Relaxed structures from a DFT study of randomly placed C atoms on Si sites in WSi2 (I4/mmm); 5.8 per 100 lattice sites, or 9% of the Si sites

They can include metastable forms, forms that only their symmetry keeps from distorting, and reference structures, such as a clean host or a free molecule. Many lattices were held, and may come from another functional. Learned potentials proposed many of the starting structures, and made any amorphous part.

A periodic cell (11 C, 115 Si and 63 W atoms), relaxed in PBEsol with the lattice free:
189
Lattice="-11.0726 4.7516 3.9218 6.3271 9.4968 7.8508 1.5769 7.899 -11.7541" pbc="T T T"
Si -0.017 9.484 -10.44
Si -4.669 10.994 -9.158
Si 1.566 7.895 -9.13
Si -1.657 10.985 -9.137
Si 1.565 11.054 -9.13
W -0.021 6.303 -7.853
W -0.004 9.468 -7.805
W -0.019 12.633 -7.839
W 3.155 12.642 -7.831
W -3.162 9.483 -7.671
Si 1.632 7.829 -6.521
Si -1.589 7.904 -6.47
Si 1.564 11.043 -6.533
Si -7.909 11.061 -6.539
Si -4.677 11.099 -6.503
Si -1.64 11.091 -6.498
Si -4.701 14.171 -6.524
Si -1.635 14.173 -6.519
Si 4.79 14.177 -6.52
Si -3.154 6.347 -5.291
Si 0.011 6.267 -5.3
C -3.332 9.79 -5.25
Si -0.047 9.441 -5.199
Si -6.3 9.488 -5.237
Si 3.157 9.472 -5.229
Si -6.31 12.623 -5.222
Si -0.026 12.628 -5.219
Si 3.151 12.634 -5.221
Si -6.324 15.791 -5.211
Si -3.171 15.798 -5.216
Si -0.013 15.804 -5.21
Si 3.173 15.8 -5.214
C -3.168 12.627 -4.677
W -4.649 11.013 -3.975
W -1.684 11.033 -3.967
W -7.898 11.055 -3.985
W -1.619 4.733 -3.929
W 1.582 4.782 -3.925
W -1.517 7.71 -3.858
W 1.578 7.809 -3.921
W -4.641 7.915 -3.931
W 1.543 11.026 -3.924
W -7.894 14.232 -3.908
W -4.715 14.152 -3.923
W -1.633 14.179 -3.918
W 1.571 14.227 -3.909
W 4.776 14.185 -3.932
C -3.128 6.293 -3.182
C -0.02 6.299 -3.169
Si -0.018 3.194 -2.611
Si -3.061 9.36 -2.582
Si -0.091 9.391 -2.584
Si -9.379 9.472 -2.591
Si -6.377 9.464 -2.612
Si 3.135 9.458 -2.621
Si -6.394 12.58 -2.603
Si -3.185 12.623 -2.553
Si -0.022 12.636 -2.622
Si 3.146 12.634 -2.602
Si -6.283 15.846 -2.597
Si 0.009 15.834 -2.61
Si 3.167 15.817 -2.606
Si 6.296 15.83 -2.61
Si -3.222 15.857 -2.6
Si -3.224 18.934 -2.599
Si -1.579 4.89 -1.366
Si 1.542 11.031 -1.361
Si 1.472 4.831 -1.306
Si -4.672 4.869 -1.316
Si -4.709 7.874 -1.332
Si 1.499 7.857 -1.323
Si -4.75 11.007 -1.313
Si -1.585 11.059 -1.308
Si 4.732 11.06 -1.29
Si -4.773 14.212 -1.304
Si -1.59 14.249 -1.299
Si 1.575 14.236 -1.295
Si 4.731 14.229 -1.291
Si -1.572 17.405 -1.294
Si 1.666 17.485 -1.301
Si 4.671 17.47 -1.286
Si -1.593 20.55 -1.29
C -1.599 7.963 -0.835
C -7.91 7.932 -0.691
C -7.933 11.038 -0.712
C -4.749 17.399 -0.748
W -3.201 3.135 0.025
W -0.021 3.179 -0.005
W 3.152 6.336 0.02
W -6.378 6.404 -0.016
W -3.115 6.398 0.027
W -0.077 6.398 0.036
W -6.414 9.488 -0.034
W -3.12 9.456 -0.005
W -0.017 9.493 0.007
W 3.093 9.522 0.011
W -6.377 12.59 -0.016
W -3.174 12.646 0.019
W 0.033 12.601 0.013
W 3.092 12.583 -0.028
W 6.327 12.659 0.019
W -6.309 15.835 -0.002
W -3.216 15.845 -0.02
W 0.019 15.811 0.004
W 3.163 15.802 -0.004
W -3.218 18.94 -0.014
W 0.007 18.992 0.01
C 1.57 11.058 0.786
Si -7.888 4.737 1.299
Si -1.61 4.733 1.298
Si -4.733 4.766 1.308
Si 1.56 4.753 1.305
Si -4.749 7.924 1.304
Si 1.566 7.918 1.311
Si -4.752 11.062 1.313
Si -1.574 11.074 1.319
Si 4.698 11.126 1.328
Si -4.759 14.228 1.306
Si -1.557 14.236 1.294
Si 1.641 14.178 1.338
Si 4.676 14.153 1.319
Si -1.57 17.401 1.3
Si 1.595 17.411 1.331
Si -7.937 7.933 1.392
Si -1.565 7.947 1.371
Si -7.922 11.073 1.388
Si -4.754 17.396 1.372
Si -9.5 6.333 2.623
Si -6.328 6.328 2.62
Si -3.16 6.33 2.609
Si -0.01 6.332 2.618
Si 3.155 6.336 2.625
Si -6.333 9.497 2.633
Si -3.156 9.504 2.638
Si 0.091 9.585 2.611
Si 3.118 9.553 2.592
Si 0.053 12.636 2.596
Si -6.338 12.673 2.628
Si -3.156 12.669 2.629
Si 6.34 12.677 2.611
Si -3.155 15.816 2.617
Si 0.036 15.811 2.62
Si -3.173 18.989 2.62
C 3.185 12.692 3.114
W -1.56 17.405 3.838
W -7.903 4.742 3.9
W -4.747 4.747 3.854
W -7.922 7.924 3.938
W -4.747 7.919 3.913
W 1.588 7.925 3.935
W 4.741 7.938 3.91
W -4.748 11.093 3.921
W -1.561 11.089 3.932
W 4.713 11.138 3.908
W 1.664 11.186 3.915
W -1.552 14.244 3.91
W -4.75 14.264 3.932
W 1.677 14.292 3.943
W -1.581 7.92 3.953
Si -9.485 6.322 5.219
Si -0.009 6.318 5.22
Si -6.33 9.495 5.234
Si -3.164 9.496 5.228
Si 0.01 9.502 5.219
Si 3.173 9.499 5.216
Si -6.346 12.693 5.224
Si -3.155 12.685 5.229
Si 0.028 12.713 5.22
Si -3.094 15.897 5.24
Si -0.027 15.912 5.239
Si 3.192 12.711 5.297
Si 1.588 11.105 6.434
Si 4.737 7.92 6.531
Si -4.743 11.096 6.541
Si -1.572 11.094 6.541
Si 4.744 11.1 6.545
Si -4.746 14.291 6.546
Si -1.559 14.26 6.535
W -6.326 9.487 7.778
W -3.151 9.495 7.84
W 3.127 9.538 7.849
W 6.31 9.491 7.842
W -3.164 12.68 7.847
W 0.052 12.664 7.838
W -3.119 15.895 7.839
W 0.056 9.553 7.852
C 1.594 11.106 8.503
Si -1.569 11.095 9.145
Si -4.75 14.261 9.148

A periodic cell (11 C, 115 Si and 63 W atoms), relaxed in PBEsol with the lattice free:
189
Lattice="-11.0586 4.7474 3.9522 6.3148 9.4901 7.8975 -1.5781 7.8948 -11.8302" pbc="T T T"
Si -1.59 7.932 -9.181
Si -7.996 10.968 -9.201
C -4.743 11.069 -8.524
W 0.005 9.497 -7.95
W -3.205 9.571 -7.872
W -12.619 12.655 -7.862
W -6.266 9.553 -7.848
Si -4.744 7.934 -6.56
Si -1.522 7.981 -6.55
Si -1.533 11.039 -6.547
Si -11.036 11.092 -6.533
Si -7.843 11.149 -6.522
Si -4.809 11.183 -6.451
Si -7.75 14.204 -6.531
Si -4.864 14.241 -6.535
Si -0.002 6.325 -5.268
Si -9.458 12.684 -5.25
Si -3.149 6.34 -5.248
Si -6.334 9.516 -5.24
Si -3.17 9.523 -5.246
Si -3.154 12.701 -5.243
Si -0.013 12.684 -5.237
Si -9.469 15.811 -5.238
C -9.494 9.508 -4.925
C 0.006 9.486 -4.636
C -6.327 12.693 -4.59
C -6.313 15.812 -4.481
W -1.585 4.724 -3.964
W -7.95 7.973 -3.955
W -1.532 7.951 -3.953
W -10.995 11.04 -3.955
W -4.733 7.925 -3.941
W -1.548 11.038 -3.94
W 1.522 11.026 -3.936
W -7.881 11.146 -3.949
W -4.767 11.152 -3.916
W 1.547 14.242 -3.903
W -7.811 14.269 -3.939
W -4.789 14.259 -3.938
W -1.597 14.257 -3.918
W -7.889 17.367 -3.88
W -4.769 17.384 -3.919
W -1.627 17.434 -3.802
W 1.562 17.404 -3.797
Si -0.007 6.284 -2.653
Si -0.02 3.12 -2.647
Si -6.331 6.323 -2.641
Si -3.162 6.309 -2.64
Si -9.474 9.507 -2.608
Si -6.326 9.505 -2.64
Si -3.163 9.497 -2.628
Si -9.537 12.726 -2.612
Si -3.144 12.671 -2.606
Si -0.009 12.67 -2.61
Si 3.144 12.669 -2.607
Si -9.547 15.769 -2.576
Si -3.168 15.842 -2.574
Si -0.025 15.842 -2.578
Si 3.155 15.833 -2.6
Si -6.339 19 -2.572
Si -0.008 9.484 -2.531
Si -6.324 12.668 -2.527
Si -6.292 15.878 -2.471
Si 1.619 7.841 -1.488
Si -4.752 4.72 -1.328
Si -1.594 4.72 -1.325
Si -11.067 7.891 -1.311
Si -7.903 7.891 -1.315
Si -4.73 7.888 -1.319
Si -1.584 7.873 -1.309
Si -7.923 11.089 -1.301
Si -4.722 11.074 -1.298
Si -1.577 11.064 -1.286
Si 1.575 11.057 -1.284
Si -7.905 14.258 -1.287
Si -4.724 14.254 -1.271
Si -1.593 14.26 -1.271
Si 1.571 14.253 -1.273
Si -7.93 17.425 -1.254
Si 1.559 17.42 -1.271
Si -1.677 17.545 -1.259
Si -4.612 17.558 -1.278
Si -4.636 20.473 -1.278
W -3.183 3.137 -0.109
W -6.311 9.483 -0.117
W 0.001 3.156 -0.021
W -9.484 6.315 0.003
W -6.322 6.287 -0.024
W -3.164 6.314 -0.024
W 0.036 6.317 -0.013
W 3.14 9.417 -0.036
W -9.486 9.484 0.008
W -3.117 9.469 -0.015
W -3.169 12.632 0.028
W -0.009 12.64 0.005
W 3.15 12.631 0.024
W -9.519 12.691 -0.029
W -6.328 12.664 0.023
W -0.022 15.838 0.049
W 3.179 15.845 0.043
W -6.348 19.001 0.047
W 0.084 9.353 0.083
W -6.319 15.846 0.053
W -3.172 15.82 0.051
W -3.141 19.021 0.198
C 1.62 7.829 0.451
Si -1.624 1.645 1.331
Si -4.697 4.645 1.313
Si -7.883 4.729 1.323
Si -1.67 4.659 1.317
Si 1.589 4.725 1.311
Si -1.556 7.877 1.33
Si -7.807 7.969 1.323
Si -4.811 7.954 1.304
Si -7.79 10.946 1.334
Si -4.81 10.968 1.329
Si -1.555 11.026 1.321
Si 1.545 11.04 1.341
Si -7.879 14.246 1.315
Si -4.739 14.232 1.335
Si -1.592 14.23 1.336
Si 1.567 14.249 1.326
Si 4.738 14.237 1.316
Si -4.724 17.445 1.369
Si -1.591 17.44 1.37
C 0.055 8.787 2.404
Si 3.053 9.383 2.485
Si -0.016 3.192 2.632
Si -9.457 6.327 2.639
Si -6.292 6.3 2.609
Si -3.141 6.337 2.607
Si 0.042 6.328 2.589
Si 3.067 6.398 2.625
Si -9.467 9.453 2.618
Si -3.154 9.471 2.603
Si -6.309 12.627 2.627
Si -3.175 12.605 2.644
Si -0.006 12.619 2.63
Si 3.128 12.621 2.641
Si -6.315 15.823 2.662
Si -3.17 15.823 2.656
Si -0.019 15.829 2.658
Si -6.321 18.997 2.662
C -6.333 9.494 3.491
C -0.019 9.542 3.597
W -4.697 4.698 3.835
W -4.757 7.925 3.847
W -1.606 4.745 3.947
W -1.55 7.944 3.901
W -7.821 7.97 3.942
W -4.81 11 3.943
W 1.593 11.043 3.941
W 4.66 10.968 3.948
W -1.608 11.051 3.914
W 1.563 14.232 3.94
W -7.865 4.802 3.974
W 1.574 4.76 3.961
W 1.558 8.003 3.97
W -7.907 11.058 3.951
W -4.751 14.207 3.97
W -1.591 14.225 3.956
W -4.718 17.429 3.955
C 3.112 9.489 4.518
Si -9.466 6.343 5.268
Si -0.009 6.386 5.269
Si 3.121 6.359 5.293
Si -3.21 9.399 5.288
Si -6.316 12.613 5.277
Si -3.135 12.585 5.289
Si 0.006 12.612 5.255
Si 3.125 12.613 5.265
Si -6.338 15.787 5.269
Si -3.168 15.805 5.262
Si -6.11 9.282 5.469
Si -1.288 10.752 6.317
Si 1.552 8.111 6.542
Si 1.574 10.908 6.531
Si -1.519 7.985 6.563
Si 4.644 8.002 6.594
Si 4.666 10.979 6.57
Si -4.749 11.08 6.604
Si -4.74 14.209 6.592
Si -1.586 14.202 6.579
W -3.143 12.607 7.926
W -0.076 12.585 7.883
W -6.365 12.675 7.932
C -1.606 11.104 8.248
Si -4.723 14.196 9.239
Si 1.607 11.153 9.256

A periodic cell (11 C, 115 Si and 63 W atoms), relaxed in PBEsol with the lattice free:
189
Lattice="-4.7559 -4.7537 11.8163 -9.4817 9.4781 0.0004 -6.3218 -9.4792 -7.8583" pbc="T T T"
Si -7.866 -7.873 -6.564
Si -11.04 -4.737 -6.587
Si -14.246 -1.583 -6.586
Si -9.446 -6.294 -5.252
Si -6.314 -6.31 -5.257
Si -12.644 -3.162 -5.273
Si -9.463 -3.159 -5.277
Si -15.758 0.046 -5.264
Si -12.637 -0.003 -5.27
C -6.284 -3.172 -4.481
C -12.676 3.146 -4.437
W -7.835 -4.689 -3.952
W -14.222 -1.572 -4.035
W -11.042 -1.579 -3.96
W -7.832 -1.633 -3.958
W -11.106 1.587 -3.955
W -7.87 -7.889 -3.928
W -11.058 -4.728 -3.943
W -4.756 -4.711 -3.914
W -14.163 1.658 -3.923
Si -9.478 -9.492 -2.634
Si -12.657 -6.311 -2.648
Si -9.474 -6.32 -2.639
Si -6.297 -6.319 -2.607
Si -3.023 -3.252 -2.598
Si -9.484 -3.156 -2.64
Si -15.769 -3.114 -2.636
Si -12.711 -3.096 -2.632
Si -15.738 -0.061 -2.618
Si -12.699 -0.052 -2.622
Si -9.495 0.013 -2.642
Si -6.304 -0.003 -2.638
Si -9.593 3.266 -2.614
Si -6.271 -3.148 -2.492
Si -12.421 3.364 -2.442
Si -11.071 -7.896 -1.364
Si -1.593 -1.52 -1.351
Si -7.939 4.741 -1.354
Si -7.887 -7.926 -1.31
Si -7.908 -4.757 -1.312
Si -14.242 -4.742 -1.322
Si -11.086 -4.733 -1.321
Si -4.7 -4.736 -1.287
Si -17.384 -1.566 -1.323
Si -11.072 -1.583 -1.329
Si -7.897 -1.57 -1.313
Si -4.628 -1.516 -1.342
Si -4.653 1.524 -1.342
Si -14.198 1.598 -1.307
Si -11.078 1.58 -1.32
Si -7.914 1.596 -1.344
C -14.243 -1.582 -0.722
W -9.55 -9.435 -0.06
W -12.61 -9.466 -0.003
W -12.611 -6.372 0.003
W -9.528 -6.359 -0.007
W -6.334 -6.337 -0.003
W -9.49 -3.169 -0.017
W -6.304 -3.169 0.022
W -3.093 -3.191 0.03
W -15.772 -3.116 -0.031
W -12.694 -3.133 -0.022
W -12.693 -0.059 -0.033
W -15.755 -0.043 -0.039
W -9.513 0.004 -0.005
W -6.321 -0.004 -0.019
W -12.579 3.219 0.025
W -9.472 3.159 -0.027
W -6.3 3.157 -0.037
W -9.48 6.34 -0.032
W -3.128 0.001 0.061
C -10.975 4.758 0.34
C -11.086 -7.906 0.934
Si -10.974 -11.107 1.32
Si -7.964 -7.984 1.307
Si -14.231 -7.913 1.3
Si -14.236 -4.761 1.297
Si -11.077 -4.756 1.295
Si -7.911 -4.768 1.287
Si -4.716 -4.81 1.343
Si -17.484 -4.657 1.315
Si -17.557 -1.587 1.319
Si -11.077 -1.582 1.296
Si -7.907 -1.577 1.294
Si -4.709 -1.61 1.294
Si -1.548 -1.581 1.3
Si -11.119 1.63 1.324
Si -7.927 1.602 1.275
Si -4.726 1.589 1.278
Si -14.127 1.672 1.334
Si -7.921 4.742 1.271
Si -14.254 -1.588 1.379
C -11.705 4.682 1.545
Si -12.602 -9.515 2.567
Si -12.602 -6.392 2.588
Si -9.5 -6.377 2.563
Si -6.356 -6.378 2.608
Si -15.836 -6.309 2.613
Si -15.849 -3.154 2.613
Si -12.665 -3.184 2.617
Si -9.495 -3.182 2.606
Si -6.328 -3.19 2.621
Si -3.15 -3.197 2.586
Si -15.813 -0.003 2.559
Si -12.669 -0.007 2.611
Si -9.513 0.014 2.608
Si -6.324 -0.002 2.601
Si -3.143 0.002 2.606
Si -9.525 3.185 2.569
Si -6.326 3.167 2.591
Si -9.513 6.285 2.577
C -9.47 -9.547 3.176
C -18.986 -3.15 3.415
C -12.698 3.111 3.46
W -10.964 -8.03 3.751
W -17.441 -1.517 3.831
W -11.016 -14.152 3.923
W -14.188 -11.052 3.935
W -11.003 -11.102 3.891
W -7.886 -8.009 3.928
W -14.214 -7.91 3.911
W -14.236 -4.753 3.921
W -11.07 -4.773 3.913
W -7.922 -4.79 3.896
W -4.722 -4.824 3.917
W -17.451 -4.695 3.907
W -11.089 -1.59 3.916
W -7.924 -1.598 3.916
W -4.762 -1.596 3.915
W -14.286 1.522 3.939
W -11.158 1.608 3.919
W -7.934 1.58 3.91
W -4.74 1.589 3.891
W -11.148 4.674 3.859
W -7.911 4.739 3.914
W -11.061 7.888 3.904
W -14.306 -1.544 3.967
C -15.812 0.017 4.953
Si -12.535 -9.406 5.243
Si -12.537 -6.45 5.229
Si -9.585 -6.479 5.23
Si -6.36 -6.363 5.235
Si -15.812 -6.324 5.223
Si -12.674 -3.185 5.223
Si -9.502 -3.189 5.221
Si -6.335 -3.181 5.218
Si -3.164 -3.16 5.209
Si -12.674 -0.026 5.244
Si -9.503 -0.007 5.223
Si -6.328 -0.004 5.206
Si -9.509 3.17 5.211
Si -9.532 -9.447 5.323
Si -15.886 -3.097 5.258
Si -18.748 -2.943 5.414
Si -12.664 3.143 5.392
Si -7.9 -7.934 6.515
Si -14.236 -4.757 6.542
Si -11.072 -4.778 6.544
Si -7.946 -4.794 6.453
Si -4.775 -4.757 6.548
Si -14.262 -1.608 6.535
Si -11.082 -1.611 6.547
Si -7.904 -1.59 6.538
Si -4.763 -1.585 6.529
Si -14.294 1.515 6.527
Si -7.915 1.573 6.545
Si -11.063 4.747 6.537
Si -11.081 1.553 6.559
W -3.177 -3.163 7.738
W -15.904 -0.087 7.696
W -12.669 -0.03 7.844
W -9.488 -0.028 7.845
W -9.476 -6.366 7.857
W -6.384 -6.276 7.874
W -12.66 -3.19 7.852
W -9.445 -3.236 7.867
W -6.387 -3.214 7.851
W -12.69 3.12 7.863
W -9.507 3.165 7.853
C -7.887 -4.757 8.528
Si -4.679 -4.669 9.182
Si -11.071 -1.613 9.162
Si -7.885 -1.591 9.158
Si -14.382 1.458 9.19
Si -11.1 1.566 9.163
Si -6.36 -3.215 10.456
Si -9.481 -0.022 10.474
Si -12.688 3.141 10.458
W -11.07 1.567 11.774
